Relaxed surfaces of La3SiGe2 (Cmcm)

Miller indices refer to the conventional cell with roughly a = 13.8 Å, b = 11.4 Å, c = 4.1 Å. A slab's termination, or an adsorbate's site, needn't be the most stable one. Unless it was free, the lattice is the bulk crystal's, which may come from another functional.

A (010) slab (8 Ge, 12 La and 4 Si atoms, net moment 0.8 μB), relaxed in RPBE:
24
Lattice="4.1264 0 0 0 13.8747 0 0 0 24.6078" pbc="T T F"
La 3.095 0 7.882
La 3.095 4.706 7.916
La 3.095 9.169 7.916
Ge 1.032 2.336 8.509
Ge 1.032 11.539 8.509
Si 1.032 6.937 8.717
Si 3.095 6.937 10.241
Ge 3.095 2.324 10.288
Ge 3.095 11.551 10.288
La 1.032 0 11.008
La 1.032 4.655 11.029
La 1.032 9.22 11.029
La 3.095 2.283 13.579
La 3.095 6.937 13.6
La 3.095 11.592 13.579
Ge 1.032 4.613 14.32
Ge 1.032 9.261 14.32
Si 1.032 0 14.367
Si 3.095 0 15.891
Ge 3.095 4.602 16.099
Ge 3.095 9.273 16.099
La 1.032 2.232 16.692
La 1.032 6.937 16.726
La 1.032 11.643 16.692

A (010) slab with N added as an adsorbate (16 Ge, 24 La, 1 N and 8 Si atoms, net moment 2.2 μB), relaxed in RPBE with the first 24 atoms held:
49
Lattice="8.2528 0 0 0 13.8747 0 0 0 24.6078" pbc="T T F"
La 3.095 0 6.634
La 7.221 0 6.634
La 3.095 4.705 6.667
La 7.221 4.705 6.667
La 3.095 9.169 6.667
La 7.221 9.169 6.667
Ge 1.032 2.336 7.26
Ge 5.158 2.336 7.26
Ge 1.032 11.539 7.26
Ge 5.158 11.539 7.26
Si 1.032 6.937 7.468
Si 5.158 6.937 7.468
Ge 3.095 2.324 9.041
Ge 7.221 2.324 9.041
Si 3.095 6.937 8.993
Si 7.221 6.937 8.993
Ge 3.095 11.551 9.041
Ge 7.221 11.551 9.041
La 1.032 0 9.759
La 5.158 0 9.759
La 1.032 4.655 9.779
La 5.158 4.655 9.779
La 1.032 9.22 9.779
La 5.158 9.22 9.779
La 3.095 2.315 12.346
La 7.221 2.303 12.316
La 3.095 11.544 12.251
La 7.221 11.555 12.329
La 3.095 6.943 12.371
La 7.221 6.955 12.369
Si 1.014 13.836 13.049
Si 5.175 13.836 13.049
Ge 1.024 4.631 13.089
Ge 5.166 4.631 13.089
Ge 1.031 9.265 13.126
Ge 5.159 9.265 13.126
Si 3.095 0.08 14.418
Si 7.221 0.007 14.588
Ge 3.095 4.607 14.892
Ge 7.221 4.591 14.89
Ge 3.095 9.311 14.877
Ge 7.221 9.301 14.875
La 1.03 2.208 15.426
La 5.16 2.208 15.426
La 1.024 6.931 15.494
La 5.165 6.931 15.494
La 1.179 11.819 15.526
La 5.011 11.819 15.526
N 3.095 13.197 16.026

A (010) slab with N added as an adsorbate (16 Ge, 24 La, 1 N and 8 Si atoms, net moment 2.9 μB), relaxed in RPBE with the first 24 atoms held:
49
Lattice="8.2528 0 0 0 13.8747 0 0 0 24.6078" pbc="T T F"
La 3.095 0 6.634
La 7.221 0 6.634
La 3.095 4.705 6.667
La 7.221 4.705 6.667
La 3.095 9.169 6.667
La 7.221 9.169 6.667
Ge 1.032 2.336 7.26
Ge 5.158 2.336 7.26
Ge 1.032 11.539 7.26
Ge 5.158 11.539 7.26
Si 1.032 6.937 7.468
Si 5.158 6.937 7.468
Ge 3.095 2.324 9.041
Ge 7.221 2.324 9.041
Si 3.095 6.937 8.993
Si 7.221 6.937 8.993
Ge 3.095 11.551 9.041
Ge 7.221 11.551 9.041
La 1.032 0 9.759
La 5.158 0 9.759
La 1.032 4.655 9.779
La 5.158 4.655 9.779
La 1.032 9.22 9.779
La 5.158 9.22 9.779
La 7.223 2.336 12.326
La 3.098 2.36 12.272
La 3.096 11.515 12.278
La 7.227 11.54 12.324
La 3.095 6.938 12.4
La 7.223 6.937 12.395
Si 0.998 0.004 12.965
Si 5.216 0.002 12.992
Ge 1.027 4.618 13.176
Ge 5.166 4.621 13.173
Ge 1.027 9.258 13.181
Ge 5.168 9.252 13.165
Si 3.106 13.868 14.229
Si 7.221 0 14.541
Ge 7.218 4.544 14.93
Ge 3.098 4.557 14.935
Ge 3.1 9.316 14.938
Ge 7.221 9.332 14.934
La 5.051 11.836 15.445
La 1.215 1.957 15.489
La 5.022 2.011 15.459
La 1.021 6.937 15.533
La 5.172 6.94 15.536
La 1.212 11.915 15.487
N 2.936 0.051 16.002
